Relaxed surfaces of BaAu5Sn2 (Immm)

Miller indices refer to the conventional cell with roughly a = 4.6 Å, b = 7.5 Å, c = 11.3 Å. A slab's termination, or an adsorbate's site, needn't be the most stable one. Unless it was free, the lattice is the bulk crystal's, which may come from another functional.

A (010) slab (15 Au, 3 Ba and 6 Sn atoms), relaxed in r2SCAN:
24
Lattice="4.5885 0 0 0 11.1568 0 0 0 27.7354" pbc="T T F"
Au 0 4.247 8.222
Au 0 6.91 8.222
Ba 2.294 5.578 10.244
Sn 0 2.644 10.321
Sn 0 8.513 10.321
Au 0 0 10.556
Au 2.294 1.491 11.348
Au 2.294 9.665 11.348
Au 0 4.162 12.491
Au 0 6.994 12.491
Ba 0 0 13.868
Sn 2.294 2.846 13.868
Au 2.294 5.578 13.868
Sn 2.294 8.31 13.868
Au 0 4.162 15.244
Au 0 6.994 15.244
Au 2.294 1.491 16.387
Au 2.294 9.665 16.387
Au 0 0 17.179
Sn 0 2.644 17.415
Sn 0 8.513 17.415
Ba 2.294 5.578 17.492
Au 0 4.247 19.513
Au 0 6.91 19.513

A (010) slab with CO2H added as an adsorbate (30 Au, 6 Ba, 1 C, 1 H, 2 O and 12 Sn atoms), relaxed in r2SCAN with the first 28 atoms held:
52
Lattice="9.1771 0 0 0 11.1568 0 0 0 27.7354" pbc="T T F"
Au 0 4.247 6.972
Au 4.589 4.247 6.972
Au 0 6.91 6.972
Au 4.589 6.91 6.972
Ba 2.294 5.578 8.994
Ba 6.883 5.578 8.994
Sn 0 2.644 9.071
Sn 4.589 2.644 9.071
Sn 0 8.513 9.071
Sn 4.589 8.513 9.071
Au 0 0 9.306
Au 4.589 0 9.306
Au 2.294 1.491 10.098
Au 6.883 1.491 10.098
Au 2.294 9.665 10.098
Au 6.883 9.665 10.098
Au 0 4.162 11.241
Au 4.589 4.162 11.241
Au 0 6.994 11.241
Au 4.589 6.994 11.241
Ba 0 0 12.618
Ba 4.589 0 12.618
Sn 2.294 2.846 12.618
Sn 6.883 2.846 12.618
Au 2.294 5.578 12.618
Au 6.883 5.578 12.618
Sn 2.294 8.31 12.618
Sn 6.883 8.31 12.618
Au 4.513 4.117 14.026
Au 0.094 4.197 14.003
Au 4.471 6.949 14.011
Au 0.134 7.03 14.01
Au 6.858 1.425 15.099
Au 2.289 1.55 15.134
Au 6.806 9.651 15.11
Au 2.233 9.591 15.206
Ba 6.905 5.675 15.936
Au 4.491 11.131 15.933
Au 0.02 11.154 15.945
Sn 4.669 2.626 16.241
Sn 9.093 2.66 16.164
Sn 4.545 8.462 16.205
Sn 9.054 8.505 16.212
Ba 2.359 5.397 16.671
Au 4.944 6.77 18.215
Au 8.207 3.988 18.274
Au 5.473 4.108 18.327
Au 0.039 6.93 18.324
O 2.056 5.126 19.35
C 1.046 5.726 19.695
O 0.685 5.628 20.988
H 9.05 6.134 21.114

A (010) slab with CO2H added as an adsorbate (30 Au, 6 Ba, 1 C, 1 H, 2 O and 12 Sn atoms), relaxed in r2SCAN with the first 28 atoms held:
52
Lattice="9.1771 0 0 0 11.1568 0 0 0 27.7354" pbc="T T F"
Au 0 4.247 6.972
Au 4.589 4.247 6.972
Au 0 6.91 6.972
Au 4.589 6.91 6.972
Ba 2.294 5.578 8.994
Ba 6.883 5.578 8.994
Sn 0 2.644 9.071
Sn 4.589 2.644 9.071
Sn 0 8.513 9.071
Sn 4.589 8.513 9.071
Au 0 0 9.306
Au 4.589 0 9.306
Au 2.294 1.491 10.098
Au 6.883 1.491 10.098
Au 2.294 9.665 10.098
Au 6.883 9.665 10.098
Au 0 4.162 11.241
Au 4.589 4.162 11.241
Au 0 6.994 11.241
Au 4.589 6.994 11.241
Ba 0 0 12.618
Ba 4.589 0 12.618
Sn 2.294 2.846 12.618
Sn 6.883 2.846 12.618
Au 2.294 5.578 12.618
Au 6.883 5.578 12.618
Sn 2.294 8.31 12.618
Sn 6.883 8.31 12.618
Au 4.593 4.165 14.015
Au 9.174 4.24 13.98
Au 4.593 6.973 14.011
Au 9.172 7.029 13.985
Au 2.309 1.497 15.121
Au 6.869 1.497 15.119
Au 2.295 9.659 15.149
Au 6.885 9.647 15.164
Au 4.593 11.154 15.899
Au 9.175 0.01 15.951
Sn 0 2.671 16.085
Sn 4.589 2.644 16.198
Sn 0.008 8.509 16.168
Sn 4.583 8.508 16.181
Ba 2.281 5.591 16.276
Ba 6.899 5.599 16.299
Au 0.02 3.952 18.305
Au 4.58 4.257 18.291
Au 4.572 6.917 18.29
Au 0.035 7.198 18.451
C 0.063 6.167 20.238
O 0.059 4.927 20.328
O 0.089 6.863 21.374
H 0.1 6.223 22.11

A (010) slab with CO2H added as an adsorbate (30 Au, 6 Ba, 1 C, 1 H, 2 O and 12 Sn atoms), relaxed in r2SCAN with the first 28 atoms held:
52
Lattice="9.1771 0 0 0 11.1568 0 0 0 27.7354" pbc="T T F"
Au 0 4.247 6.972
Au 4.589 4.247 6.972
Au 0 6.91 6.972
Au 4.589 6.91 6.972
Ba 2.294 5.578 8.994
Ba 6.883 5.578 8.994
Sn 0 2.644 9.071
Sn 4.589 2.644 9.071
Sn 0 8.513 9.071
Sn 4.589 8.513 9.071
Au 0 0 9.306
Au 4.589 0 9.306
Au 2.294 1.491 10.098
Au 6.883 1.491 10.098
Au 2.294 9.665 10.098
Au 6.883 9.665 10.098
Au 0 4.162 11.241
Au 4.589 4.162 11.241
Au 0 6.994 11.241
Au 4.589 6.994 11.241
Ba 0 0 12.618
Ba 4.589 0 12.618
Sn 2.294 2.846 12.618
Sn 6.883 2.846 12.618
Au 2.294 5.578 12.618
Au 6.883 5.578 12.618
Sn 2.294 8.31 12.618
Sn 6.883 8.31 12.618
Au 0.219 4.131 14.143
Au 4.375 4.129 14.079
Au 0.219 7.026 14.143
Au 4.375 7.028 14.079
Au 6.992 1.363 14.954
Au 6.992 9.793 14.954
Au 2.239 2.032 15.294
Au 2.239 9.124 15.294
Ba 6.841 5.578 15.805
Au 0.408 0 15.938
Au 3.966 0 15.99
Sn 4.87 2.513 16.207
Sn 4.87 8.644 16.207
Sn 8.947 2.601 16.391
Sn 8.947 8.556 16.391
Ba 2.173 5.578 16.968
Au 5.157 4.157 18.236
Au 5.157 7 18.236
Au 8.144 4.232 18.349
Au 8.144 6.925 18.349
O 2.902 5.578 19.542
C 4.131 5.578 19.657
H 5.595 5.578 20.847
O 4.629 5.578 20.912

A (010) slab (30 Au, 6 Ba and 12 Sn atoms), relaxed in r2SCAN with the first 28 atoms held:
48
Lattice="9.1771 0 0 0 11.1568 0 0 0 27.7354" pbc="T T F"
Au 0 4.247 6.972
Au 4.589 4.247 6.972
Au 0 6.91 6.972
Au 4.589 6.91 6.972
Ba 2.294 5.578 8.994
Ba 6.883 5.578 8.994
Sn 0 2.644 9.071
Sn 4.589 2.644 9.071
Sn 0 8.513 9.071
Sn 4.589 8.513 9.071
Au 0 0 9.306
Au 4.589 0 9.306
Au 2.294 1.491 10.098
Au 6.883 1.491 10.098
Au 2.294 9.665 10.098
Au 6.883 9.665 10.098
Au 0 4.162 11.241
Au 4.589 4.162 11.241
Au 0 6.994 11.241
Au 4.589 6.994 11.241
Ba 0 0 12.618
Ba 4.589 0 12.618
Sn 2.294 2.846 12.618
Sn 6.883 2.846 12.618
Au 2.294 5.578 12.618
Au 6.883 5.578 12.618
Sn 2.294 8.31 12.618
Sn 6.883 8.31 12.618
Au 0.054 4.103 14.013
Au 4.54 4.116 14.012
Au 0.099 6.959 14.005
Au 4.495 6.972 14.004
Au 2.299 1.436 15.114
Au 2.303 9.735 15.14
Au 6.892 1.558 15.161
Au 6.892 9.462 15.181
Ba 6.888 5.631 15.938
Au 4.728 11.114 15.952
Au 9.055 11.114 15.953
Sn 0.037 2.619 16.247
Sn 4.567 2.621 16.236
Sn 0.112 8.455 16.218
Sn 4.495 8.457 16.226
Ba 2.303 5.458 16.373
Au 9.014 6.631 18.149
Au 4.772 6.629 18.153
Au 5.525 4.014 18.329
Au 8.255 4.018 18.333

A (010) slab with CO2H added as an adsorbate (30 Au, 6 Ba, 1 C, 1 H, 2 O and 12 Sn atoms), relaxed in r2SCAN with the first 28 atoms held:
52
Lattice="9.1771 0 0 0 11.1568 0 0 0 27.7354" pbc="T T F"
Au 0 4.247 6.972
Au 4.589 4.247 6.972
Au 0 6.91 6.972
Au 4.589 6.91 6.972
Ba 2.294 5.578 8.994
Ba 6.883 5.578 8.994
Sn 0 2.644 9.071
Sn 4.589 2.644 9.071
Sn 0 8.513 9.071
Sn 4.589 8.513 9.071
Au 0 0 9.306
Au 4.589 0 9.306
Au 2.294 1.491 10.098
Au 6.883 1.491 10.098
Au 2.294 9.665 10.098
Au 6.883 9.665 10.098
Au 0 4.162 11.241
Au 4.589 4.162 11.241
Au 0 6.994 11.241
Au 4.589 6.994 11.241
Ba 0 0 12.618
Ba 4.589 0 12.618
Sn 2.294 2.846 12.618
Sn 6.883 2.846 12.618
Au 2.294 5.578 12.618
Au 6.883 5.578 12.618
Sn 2.294 8.31 12.618
Sn 6.883 8.31 12.618
Au 4.745 4.147 14.017
Au 9.022 4.155 14.006
Au 4.75 7.018 14.025
Au 9.006 7.012 14.011
Au 2.323 1.493 15.101
Au 2.337 9.672 15.07
Ba 2.282 5.599 15.799
Au 0.108 11.137 16.011
Au 4.559 11.143 15.978
Au 6.909 1.437 16.169
Sn 0.074 2.715 16.228
Sn 0.135 8.415 16.243
Au 6.925 9.651 16.197
Sn 4.555 2.712 16.255
Sn 4.543 8.43 16.285
Ba 6.873 5.589 17.012
Au 0.95 4.161 18.257
Au 3.746 4.229 18.279
Au 3.57 6.963 18.289
Au 0.636 7.042 18.388
O 7.22 5.778 19.489
O 9.159 6.402 20.441
C 7.983 5.96 20.47
H 7.592 5.707 21.469

A (010) slab with CO2H added as an adsorbate (30 Au, 6 Ba, 1 C, 1 H, 2 O and 12 Sn atoms), relaxed in r2SCAN with the first 28 atoms held:
52
Lattice="9.1771 0 0 0 11.1568 0 0 0 27.7354" pbc="T T F"
Au 0 4.247 6.972
Au 4.589 4.247 6.972
Au 0 6.91 6.972
Au 4.589 6.91 6.972
Ba 2.294 5.578 8.994
Ba 6.883 5.578 8.994
Sn 0 2.644 9.071
Sn 4.589 2.644 9.071
Sn 0 8.513 9.071
Sn 4.589 8.513 9.071
Au 0 0 9.306
Au 4.589 0 9.306
Au 2.294 1.491 10.098
Au 6.883 1.491 10.098
Au 2.294 9.665 10.098
Au 6.883 9.665 10.098
Au 0 4.162 11.241
Au 4.589 4.162 11.241
Au 0 6.994 11.241
Au 4.589 6.994 11.241
Ba 0 0 12.618
Ba 4.589 0 12.618
Sn 2.294 2.846 12.618
Sn 6.883 2.846 12.618
Au 2.294 5.578 12.618
Au 6.883 5.578 12.618
Sn 2.294 8.31 12.618
Sn 6.883 8.31 12.618
Au 0.136 4.144 14.015
Au 4.448 4.157 14.018
Au 0.143 6.998 14.018
Au 4.454 7.012 14.014
Au 2.298 9.725 15.146
Au 2.281 1.434 15.152
Au 6.873 1.62 15.159
Au 6.884 9.532 15.164
Ba 6.886 5.577 15.784
Au 4.706 -0.001 15.958
Au 9.051 -0.001 15.955
Sn 0.036 2.679 16.248
Sn 4.518 2.678 16.243
Sn 0.064 8.477 16.243
Sn 4.539 8.476 16.248
Ba 2.295 5.579 17
Au 5.555 4.135 18.228
Au 8.218 7.019 18.236
Au 8.337 4.209 18.266
Au 5.434 6.944 18.251
O 1.875 4.484 19.343
O 2.491 6.628 19.38
C 2.174 5.55 19.953
H 2.157 5.535 21.058

A (010) slab (30 Au, 6 Ba and 12 Sn atoms), relaxed in r2SCAN with the first 28 atoms held:
48
Lattice="9.1771 0 0 0 11.1568 0 0 0 27.7354" pbc="T T F"
Au 0 4.247 6.972
Au 4.589 4.247 6.972
Au 0 6.91 6.972
Au 4.589 6.91 6.972
Ba 2.294 5.578 8.994
Ba 6.883 5.578 8.994
Sn 0 2.644 9.071
Sn 4.589 2.644 9.071
Sn 0 8.513 9.071
Sn 4.589 8.513 9.071
Au 0 0 9.306
Au 4.589 0 9.306
Au 2.294 1.491 10.098
Au 6.883 1.491 10.098
Au 2.294 9.665 10.098
Au 6.883 9.665 10.098
Au 0 4.162 11.241
Au 4.589 4.162 11.241
Au 0 6.994 11.241
Au 4.589 6.994 11.241
Ba 0 0 12.618
Ba 4.589 0 12.618
Sn 2.294 2.846 12.618
Sn 6.883 2.846 12.618
Au 2.294 5.578 12.618
Au 6.883 5.578 12.618
Sn 2.294 8.31 12.618
Sn 6.883 8.31 12.618
Au 4.738 4.138 14.014
Au 9.023 4.136 14.014
Au 4.738 7.017 14.012
Au 9.024 7.016 14.015
Au 2.287 1.509 15.105
Au 2.287 9.652 15.1
Ba 2.29 5.575 15.796
Au 0.082 -0.001 15.983
Au 4.492 0.001 15.982
Au 6.876 1.443 16.161
Au 6.876 9.709 16.161
Sn 0.04 2.717 16.265
Sn 4.536 2.717 16.262
Sn 0.044 8.439 16.263
Sn 4.532 8.44 16.258
Ba 6.876 5.581 16.605
Au 0.866 4.21 18.299
Au 3.706 4.203 18.3
Au 0.878 6.95 18.297
Au 3.718 6.943 18.293

A (010) slab with CO2H added as an adsorbate (30 Au, 6 Ba, 1 C, 1 H, 2 O and 12 Sn atoms), relaxed in r2SCAN with the first 28 atoms held:
52
Lattice="9.1771 0 0 0 11.1568 0 0 0 27.7354" pbc="T T F"
Au 0 4.247 6.972
Au 4.589 4.247 6.972
Au 0 6.91 6.972
Au 4.589 6.91 6.972
Ba 2.294 5.578 8.994
Ba 6.883 5.578 8.994
Sn 0 2.644 9.071
Sn 4.589 2.644 9.071
Sn 0 8.513 9.071
Sn 4.589 8.513 9.071
Au 0 0 9.306
Au 4.589 0 9.306
Au 2.294 1.491 10.098
Au 6.883 1.491 10.098
Au 2.294 9.665 10.098
Au 6.883 9.665 10.098
Au 0 4.162 11.241
Au 4.589 4.162 11.241
Au 0 6.994 11.241
Au 4.589 6.994 11.241
Ba 0 0 12.618
Ba 4.589 0 12.618
Sn 2.294 2.846 12.618
Sn 6.883 2.846 12.618
Au 2.294 5.578 12.618
Au 6.883 5.578 12.618
Sn 2.294 8.31 12.618
Sn 6.883 8.31 12.618
Au 0.14 4.207 14.004
Au 4.457 4.212 14.011
Au 0.176 7.05 14.017
Au 4.425 7.064 14.033
Au 6.852 9.732 15.045
Au 6.863 1.494 15.131
Au 2.283 1.508 15.161
Ba 6.903 5.627 15.811
Au 4.548 0.021 15.968
Au 9.169 0.013 15.992
Au 2.268 9.619 16.134
Sn 4.613 2.709 16.203
Sn 9.127 2.703 16.185
Sn 9.01 8.463 16.241
Sn 4.698 8.481 16.288
Ba 2.307 5.659 16.986
Au 8.209 4.098 18.234
Au 5.441 4.186 18.267
Au 5.51 6.929 18.285
Au 8.564 7.046 18.362
O 1.929 5.701 19.479
C 1.118 5.813 20.429
O 9.115 6.25 20.371
H 1.456 5.493 21.428
